Relaxed surfaces of Cd4Te3S (Pmm2)

Miller indices refer to the conventional cell with roughly a = 4.6 Å, b = 9.1 Å, c = 6.4 Å. A slab's termination, or an adsorbate's site, needn't be the most stable one. Unless it was free, the lattice is the bulk crystal's, which may come from another functional.

A (100) slab (12 Cd, 3 S and 9 Te atoms), relaxed in r2SCAN+rVV10 with the first 8 atoms held:
24
Lattice="6.3091 0 0 0 9.0151 0 0 0 25.6091" pbc="T T F"
Te 4.632 0 11.682
Cd 3.172 2.431 11.682
S 4.664 4.508 11.682
Cd 3.172 6.584 11.682
Cd 0.01 0 13.927
Te 1.491 2.368 13.927
Cd 5.965 4.508 13.927
Te 1.491 6.647 13.927
Te 4.832 0 6.829
S 4.754 4.508 7.3
Cd 3.609 2.338 7.671
Cd 3.609 6.677 7.671
Cd 6.179 0 9.305
Te 1.474 2.311 9.438
Te 1.474 6.705 9.438
Cd 6.016 4.508 9.476
S 4.564 4.508 16.06
Te 4.589 0 16.156
Cd 3.068 2.411 16.304
Cd 3.068 6.605 16.304
Cd 0.153 4.508 17.678
Cd 0.446 0 17.881
Te 1.594 2.369 18.684
Te 1.594 6.646 18.684

A (010) slab (8 Cd, 2 S and 6 Te atoms), relaxed in r2SCAN+rVV10 with the first 8 atoms held:
16
Lattice="4.4916 0 0 0 6.3091 0 0 0 30.0418" pbc="T T F"
Cd 2.246 3.172 11.406
Te 0 1.491 11.468
Cd 0 0.01 13.837
Te 2.246 4.632 13.837
Te 0 1.491 16.205
Cd 2.246 3.172 16.268
S 2.246 4.664 18.344
Cd 0 5.965 18.344
Te 0 1.385 6.916
Cd 2.246 2.702 7.841
Cd 0 6.054 9.199
S 2.246 4.7 9.357
Te 0 1.533 20.454
Cd 2.246 3.254 20.505
Cd 0 5.848 22.345
Te 2.246 4.438 23.059

A (010) slab (12 Cd, 3 S and 9 Te atoms), relaxed in r2SCAN+rVV10 with the first 8 atoms held:
24
Lattice="4.4916 0 0 0 6.3091 0 0 0 39.057" pbc="T T F"
Te 0 1.491 16.205
Cd 2.246 3.172 16.268
S 2.246 4.664 18.344
Cd 0 5.965 18.344
Cd 2.246 3.172 20.421
Te 0 1.491 20.483
Cd 0 0.01 22.852
Te 2.246 4.632 22.852
Te 0 1.366 6.907
Cd 2.246 2.655 7.879
Cd 0 5.991 9.153
S 2.246 4.661 9.384
Te 0 1.479 11.396
Cd 2.246 3.184 11.493
Cd 0 0.058 13.798
Te 2.246 4.67 13.87
Te 0 1.508 25.205
Cd 2.246 3.19 25.306
Cd 0 5.982 27.33
S 2.246 4.666 27.394
Te 0 1.529 29.466
Cd 2.246 3.245 29.55
Cd 0 5.844 31.357
Te 2.246 4.444 32.092
